Relaxed structures from a DFT study of the reaction Ti(NMe2)4 → Ti(NMe2)3* + NMe2* (dissociative adsorption) on bare Mo(110)

They can include metastable forms and reference structures, such as a clean host or a free molecule. Learned potentials proposed many of the starting structures, and made any amorphous part.

A slab (C8H24Mo64N4Ti), relaxed in r2SCAN+rVV10 with the first 32 atoms held:
101
Lattice="10.8912 0 0 -3.6304 10.2683 0 0 0 25" pbc="T T F"
Mo 0.908 1.284 6
Mo 3.63 1.284 6
Mo 6.353 1.284 6
Mo 9.076 1.284 6
Mo 0 3.851 6
Mo 2.723 3.851 6
Mo 5.446 3.851 6
Mo 8.168 3.851 6
Mo -0.908 6.418 6
Mo 1.815 6.418 6
Mo 4.538 6.418 6
Mo 7.261 6.418 6
Mo -1.815 8.985 6
Mo 0.908 8.985 6
Mo 3.63 8.985 6
Mo 6.353 8.985 6
Mo 0 0 8.223
Mo 2.723 0 8.223
Mo 5.446 0 8.223
Mo 8.168 0 8.223
Mo -0.908 2.567 8.223
Mo 1.815 2.567 8.223
Mo 4.538 2.567 8.223
Mo 7.261 2.567 8.223
Mo -1.815 5.134 8.223
Mo 0.908 5.134 8.223
Mo 3.63 5.134 8.223
Mo 6.353 5.134 8.223
Mo -2.723 7.701 8.223
Mo 0 7.701 8.223
Mo 2.723 7.701 8.223
Mo 5.446 7.701 8.223
Mo 3.605 1.301 10.441
Mo 9.07 1.287 10.443
Mo 5.446 3.849 10.448
Mo 1.81 6.423 10.443
Mo -1.814 8.985 10.447
Mo 3.632 8.984 10.445
Mo 0.925 1.27 10.459
Mo 6.331 1.296 10.465
Mo 0.021 3.835 10.467
Mo 2.742 3.84 10.459
Mo 8.174 3.847 10.455
Mo -0.902 6.414 10.455
Mo 4.536 6.42 10.454
Mo 7.259 6.42 10.458
Mo 0.889 9.002 10.465
Mo 6.351 8.986 10.454
Mo 5.43 0.011 12.542
Mo 3.649 5.167 12.545
Mo 7.237 10.24 12.545
Mo 7.276 2.559 12.574
Mo 9.952 2.568 12.58
Mo 6.373 5.142 12.571
Mo 9.06 5.146 12.586
Mo 0.896 5.164 12.58
Mo 0.012 7.69 12.574
Mo 2.74 7.717 12.57
Mo 5.431 7.711 12.591
Mo 8.168 7.68 12.571
Mo 4.528 10.247 12.57
Mo 1.855 2.54 12.747
Mo 4.53 2.597 12.767
Mo -0.939 10.266 12.767
H -0.787 3 14.768
H 0.543 4.879 14.769
N 1.338 2.906 14.884
H -0.107 1.355 15.044
H 7.003 2.369 15.029
N 4.891 2.62 14.991
H 2.321 4.784 15.045
H 0.097 8.009 15.027
N -0.84 9.918 14.99
H 6.083 0.864 15.185
Ti 3.048 1.696 15.195
H 4.153 4.602 15.247
H 1.212 9.376 15.184
H -2.954 9.956 15.248
C 0.025 2.408 15.278
C 1.372 4.31 15.278
H 5.898 4.443 15.379
H -2.226 8.363 15.378
C 6.085 1.919 15.467
C 0.218 9.024 15.465
C 4.943 3.949 15.617
C -2.077 9.427 15.617
H -0.186 2.555 16.345
H 1.162 4.459 16.346
H 6.195 2.009 16.556
H 0.169 8.888 16.554
H 4.85 3.867 16.71
H -2.029 9.541 16.71
H 4.578 0.611 17.14
N 2.849 1.835 17.14
H 1.188 3.013 17.659
C 3.888 1.098 17.833
C 1.988 2.443 18.121
H 3.467 0.308 18.477
H 4.492 1.754 18.48
H 1.523 1.686 18.775
H 2.547 3.127 18.781

A slab (C8H24Mo64N4Ti), relaxed in r2SCAN+rVV10 with the first 32 atoms held:
101
Lattice="10.8912 0 0 -3.6304 10.2683 0 0 0 25" pbc="T T F"
Mo 0.908 1.284 6
Mo 3.63 1.284 6
Mo 6.353 1.284 6
Mo 9.076 1.284 6
Mo 0 3.851 6
Mo 2.723 3.851 6
Mo 5.446 3.851 6
Mo 8.168 3.851 6
Mo -0.908 6.418 6
Mo 1.815 6.418 6
Mo 4.538 6.418 6
Mo 7.261 6.418 6
Mo -1.815 8.985 6
Mo 0.908 8.985 6
Mo 3.63 8.985 6
Mo 6.353 8.985 6
Mo 0 0 8.223
Mo 2.723 0 8.223
Mo 5.446 0 8.223
Mo 8.168 0 8.223
Mo -0.908 2.567 8.223
Mo 1.815 2.567 8.223
Mo 4.538 2.567 8.223
Mo 7.261 2.567 8.223
Mo -1.815 5.134 8.223
Mo 0.908 5.134 8.223
Mo 3.63 5.134 8.223
Mo 6.353 5.134 8.223
Mo -2.723 7.701 8.223
Mo 0 7.701 8.223
Mo 2.723 7.701 8.223
Mo 5.446 7.701 8.223
Mo 0.906 1.286 10.449
Mo 2.75 3.836 10.446
Mo 8.177 3.848 10.441
Mo -0.91 6.419 10.444
Mo 4.538 6.417 10.447
Mo 0.912 8.984 10.446
Mo 3.609 1.294 10.461
Mo 6.332 1.297 10.465
Mo 9.07 1.289 10.452
Mo 0.022 3.839 10.465
Mo 5.428 3.863 10.46
Mo 1.833 6.402 10.464
Mo 7.262 6.418 10.454
Mo -1.811 8.982 10.454
Mo 3.627 8.988 10.454
Mo 6.355 8.982 10.458
Mo 0.92 5.131 12.544
Mo 6.367 5.165 12.544
Mo 7.29 2.562 12.578
Mo 9.969 2.581 12.583
Mo -1.81 5.16 12.565
Mo -2.708 7.69 12.59
Mo -0.014 7.688 12.579
Mo 2.714 7.717 12.562
Mo 5.44 7.714 12.577
Mo -0.913 10.231 12.553
Mo 1.827 10.235 12.577
Mo 4.549 10.255 12.586
Mo 7.238 10.255 12.56
Mo 4.505 2.586 12.747
Mo 1.828 2.528 12.751
Mo 3.645 5.131 12.78
H 7.147 2.196 14.684
N 5.024 2.284 14.895
H -0.678 2.509 14.857
H 5.809 0.314 15.012
N 1.447 2.434 14.993
H 6.469 3.852 15.003
N 3.436 5.449 14.986
H 0.108 4.09 15.141
H 1.328 5.689 15.148
H 4.049 0.425 15.226
H 2.245 0.464 15.162
C 6.35 2.792 15.223
Ti 3.271 3.416 15.193
H 0.494 0.56 15.265
H 5.529 5.586 15.344
H 2.248 7.172 15.347
C 4.985 0.928 15.445
C 0.168 3.029 15.377
H 4.671 7.122 15.37
C 1.428 1.072 15.549
C 2.254 6.091 15.57
C 4.596 6.06 15.65
H 6.618 2.613 16.273
H -0.057 2.88 16.442
H 5.141 0.935 16.534
H 1.49 1.086 16.647
H 2.241 5.961 16.662
H 4.496 5.995 16.741
N 3.408 3.389 17.168
H 5.458 3.883 17.288
H 1.36 3.141 17.603
C 4.627 3.587 17.924
C 2.317 3.246 18.107
H 4.923 2.676 18.471
H 4.502 4.379 18.678
H 2.454 2.367 18.758
H 2.244 4.121 18.772

A slab (C8H24Mo64N4Ti), relaxed in r2SCAN+rVV10 with the first 32 atoms held:
101
Lattice="10.8912 0 0 -3.6304 10.2683 0 0 0 25" pbc="T T F"
Mo 0.908 1.284 6
Mo 3.63 1.284 6
Mo 6.353 1.284 6
Mo 9.076 1.284 6
Mo 0 3.851 6
Mo 2.723 3.851 6
Mo 5.446 3.851 6
Mo 8.168 3.851 6
Mo -0.908 6.418 6
Mo 1.815 6.418 6
Mo 4.538 6.418 6
Mo 7.261 6.418 6
Mo -1.815 8.985 6
Mo 0.908 8.985 6
Mo 3.63 8.985 6
Mo 6.353 8.985 6
Mo 0 0 8.223
Mo 2.723 0 8.223
Mo 5.446 0 8.223
Mo 8.168 0 8.223
Mo -0.908 2.567 8.223
Mo 1.815 2.567 8.223
Mo 4.538 2.567 8.223
Mo 7.261 2.567 8.223
Mo -1.815 5.134 8.223
Mo 0.908 5.134 8.223
Mo 3.63 5.134 8.223
Mo 6.353 5.134 8.223
Mo -2.723 7.701 8.223
Mo 0 7.701 8.223
Mo 2.723 7.701 8.223
Mo 5.446 7.701 8.223
Mo 0.907 1.284 10.447
Mo 2.748 3.832 10.441
Mo 8.174 3.847 10.442
Mo -0.908 6.418 10.444
Mo 4.537 6.418 10.447
Mo 0.912 8.98 10.442
Mo 3.612 1.294 10.459
Mo 6.331 1.299 10.466
Mo 9.071 1.288 10.455
Mo 0.022 3.838 10.464
Mo 5.429 3.865 10.459
Mo 1.834 6.401 10.465
Mo 7.263 6.416 10.454
Mo -1.813 8.983 10.454
Mo 3.625 8.989 10.454
Mo 6.356 8.983 10.458
Mo 0.922 5.124 12.542
Mo 6.377 5.163 12.545
Mo -0.927 10.236 12.545
Mo 7.292 2.567 12.58
Mo 9.968 2.575 12.573
Mo -1.806 5.156 12.57
Mo -2.709 7.691 12.591
Mo -0.017 7.685 12.569
Mo 2.711 7.714 12.574
Mo 5.445 7.723 12.571
Mo 1.827 10.239 12.581
Mo 4.555 10.258 12.585
Mo 7.24 10.26 12.572
Mo 4.502 2.592 12.743
Mo 1.821 2.537 12.765
Mo 3.661 5.138 12.766
H 5.815 0.255 14.759
H 7.14 2.133 14.766
N 5.015 2.226 14.883
H 4.035 0.345 15.035
N 1.464 2.516 14.99
H -0.648 2.769 15.036
H 6.459 3.777 15.047
N 3.566 5.482 14.99
H 2.627 7.391 15.03
H 2.202 0.534 15.247
Ti 3.307 3.437 15.193
H 0.273 4.273 15.185
H 5.681 5.449 15.24
H 1.513 6.023 15.188
C 4.984 0.82 15.271
C 6.328 2.723 15.278
H 0.456 0.693 15.377
H 4.949 7.04 15.379
C 0.272 3.219 15.469
C 2.508 6.375 15.468
C 1.411 1.187 15.616
C 4.803 5.974 15.615
H 5.194 0.664 16.337
H 6.54 2.573 16.345
H 0.166 3.131 16.559
H 2.558 6.509 16.557
H 1.503 1.269 16.709
H 4.76 5.856 16.707
N 3.502 3.299 17.139
H 1.778 4.53 17.15
H 5.155 2.105 17.649
C 2.468 4.038 17.838
C 4.362 2.681 18.116
H 1.865 3.381 18.485
H 2.895 4.822 18.484
H 3.799 2.002 18.777
H 4.836 3.433 18.768

A slab (C8H24Mo64N4Ti), relaxed in r2SCAN+rVV10 with the first 32 atoms held:
101
Lattice="10.8912 0 0 -3.6304 10.2683 0 0 0 25" pbc="T T F"
Mo 0.908 1.284 6
Mo 3.63 1.284 6
Mo 6.353 1.284 6
Mo 9.076 1.284 6
Mo 0 3.851 6
Mo 2.723 3.851 6
Mo 5.446 3.851 6
Mo 8.168 3.851 6
Mo -0.908 6.418 6
Mo 1.815 6.418 6
Mo 4.538 6.418 6
Mo 7.261 6.418 6
Mo -1.815 8.985 6
Mo 0.908 8.985 6
Mo 3.63 8.985 6
Mo 6.353 8.985 6
Mo 0 0 8.223
Mo 2.723 0 8.223
Mo 5.446 0 8.223
Mo 8.168 0 8.223
Mo -0.908 2.567 8.223
Mo 1.815 2.567 8.223
Mo 4.538 2.567 8.223
Mo 7.261 2.567 8.223
Mo -1.815 5.134 8.223
Mo 0.908 5.134 8.223
Mo 3.63 5.134 8.223
Mo 6.353 5.134 8.223
Mo -2.723 7.701 8.223
Mo 0 7.701 8.223
Mo 2.723 7.701 8.223
Mo 5.446 7.701 8.223
Mo 0.893 1.278 10.444
Mo 8.166 3.851 10.447
Mo 1.813 6.42 10.447
Mo 7.261 6.42 10.448
Mo -1.812 8.984 10.449
Mo 0.896 8.976 10.425
Mo 3.626 8.982 10.448
Mo 3.625 1.296 10.475
Mo 6.36 1.287 10.456
Mo 9.057 1.305 10.459
Mo 0.008 3.842 10.453
Mo 2.736 3.837 10.465
Mo 5.471 3.829 10.46
Mo -0.916 6.411 10.453
Mo 4.542 6.411 10.451
Mo 6.339 8.989 10.463
Mo 3.643 5.142 12.538
Mo 0.013 0.005 12.563
Mo -0.859 2.57 12.562
Mo 6.356 5.146 12.578
Mo -1.806 5.167 12.56
Mo 0.891 5.158 12.57
Mo 0.018 7.717 12.585
Mo 2.699 7.714 12.565
Mo 5.486 7.663 12.579
Mo 8.167 7.697 12.592
Mo -0.907 10.242 12.563
Mo 1.827 10.262 12.614
Mo 4.524 2.475 12.742
Mo 1.833 2.632 12.653
Mo 7.236 2.615 12.73
Mo 4.535 10.213 12.7
N 3.062 2.652 14.451
H 3.399 4.761 14.746
H 2.874 0.566 14.869
Ti 6.64 0.826 14.926
N 4.676 9.85 14.889
N 7.399 2.731 14.981
H 9.523 2.815 14.976
H 3.37 8.174 15.026
H 5.122 7.772 15.054
H 9.921 0.921 15.198
C 2.977 3.876 15.256
H 6.169 4.442 15.339
C 2.805 1.541 15.374
H 8.717 4.32 15.426
C 4.353 8.507 15.377
H 6.683 9.484 15.432
H 5.361 2.892 15.525
C 8.661 3.226 15.516
H 1.941 4.122 15.525
H 0.619 8.905 15.631
C 5.905 10.249 15.586
C 6.313 3.41 15.7
H 1.803 1.624 15.816
H 3.553 1.512 16.178
H 3.553 3.773 16.189
N 5.625 0.028 16.344
H 4.339 8.478 16.478
H 8.782 2.961 16.58
C 1.032 9.252 16.579
H 9.372 0.075 16.672
H 6.513 3.444 16.78
H 1.493 8.391 17.089
H 0.204 9.598 17.218
H 7.023 1.241 17.365
C 6.198 0.539 17.572
H 5.465 1.086 18.186
H 2.991 10.002 18.192

A slab (C8H24Mo64N4Ti), relaxed in r2SCAN+rVV10 with the first 32 atoms held:
101
Lattice="10.8912 0 0 -3.6304 10.2683 0 0 0 25" pbc="T T F"
Mo 0.908 1.284 6
Mo 3.63 1.284 6
Mo 6.353 1.284 6
Mo 9.076 1.284 6
Mo 0 3.851 6
Mo 2.723 3.851 6
Mo 5.446 3.851 6
Mo 8.168 3.851 6
Mo -0.908 6.418 6
Mo 1.815 6.418 6
Mo 4.538 6.418 6
Mo 7.261 6.418 6
Mo -1.815 8.985 6
Mo 0.908 8.985 6
Mo 3.63 8.985 6
Mo 6.353 8.985 6
Mo 0 0 8.223
Mo 2.723 0 8.223
Mo 5.446 0 8.223
Mo 8.168 0 8.223
Mo -0.908 2.567 8.223
Mo 1.815 2.567 8.223
Mo 4.538 2.567 8.223
Mo 7.261 2.567 8.223
Mo -1.815 5.134 8.223
Mo 0.908 5.134 8.223
Mo 3.63 5.134 8.223
Mo 6.353 5.134 8.223
Mo -2.723 7.701 8.223
Mo 0 7.701 8.223
Mo 2.723 7.701 8.223
Mo 5.446 7.701 8.223
Mo 3.633 1.273 10.449
Mo 9.075 1.283 10.448
Mo 8.165 3.838 10.424
Mo -0.002 3.856 10.445
Mo -0.921 6.434 10.447
Mo 4.528 6.429 10.439
Mo 0.918 8.984 10.441
Mo 0.898 1.284 10.451
Mo 6.338 1.279 10.46
Mo 2.733 3.845 10.463
Mo 5.43 3.861 10.469
Mo 1.814 6.422 10.461
Mo 7.259 6.411 10.453
Mo -1.794 8.971 10.464
Mo 3.634 8.98 10.452
Mo 6.37 8.979 10.47
Mo 2.742 0 12.547
Mo 6.37 5.143 12.545
Mo 5.452 0.038 12.568
Mo 8.162 0.008 12.593
Mo 10.865 0.016 12.583
Mo 1.779 2.556 12.551
Mo 7.293 2.581 12.569
Mo 9.97 2.568 12.592
Mo 0.85 5.132 12.579
Mo 9.067 5.142 12.611
Mo 2.766 7.668 12.573
Mo 5.405 7.709 12.581
Mo 4.554 2.582 12.668
Mo 3.594 5.08 12.682
Mo 0.059 7.721 12.72
Mo 8.141 7.708 12.73
N 3.975 3.749 14.438
H 1.916 3.145 14.681
H 5.994 4.256 14.858
Ti -1.343 6.519 14.907
N 7.92 7.81 14.949
N 0.373 7.652 14.968
H -2.116 9.744 15.124
H 1.256 5.733 15.197
H 5.818 7.624 15.242
H -0.16 9.69 15.214
C 2.853 3.285 15.257
H 6.735 6.095 15.255
H 2.408 7.076 15.271
C 5.06 4.026 15.386
H 7.029 9.673 15.394
H 9.136 3.234 15.501
H 1.532 9.325 15.532
C 1.386 6.761 15.552
C 6.764 7.139 15.553
C 0.507 8.944 15.645
C -2.91 9.141 15.562
H 3.094 2.342 15.764
H 5.272 3.146 16.01
H 2.588 4.03 16.023
H 4.801 4.868 16.045
N -1.499 5.161 16.236
C 9.236 3.749 16.46
H 1.323 6.762 16.651
H 6.808 7.191 16.652
H 0.293 8.855 16.723
H -2.756 9.079 16.651
H -0.791 3.325 16.997
H 8.339 3.532 17.062
H -1.291 6.998 17.264
C -1.403 5.918 17.47
H -0.533 5.625 18.077
H 8.587 5.815 18.093
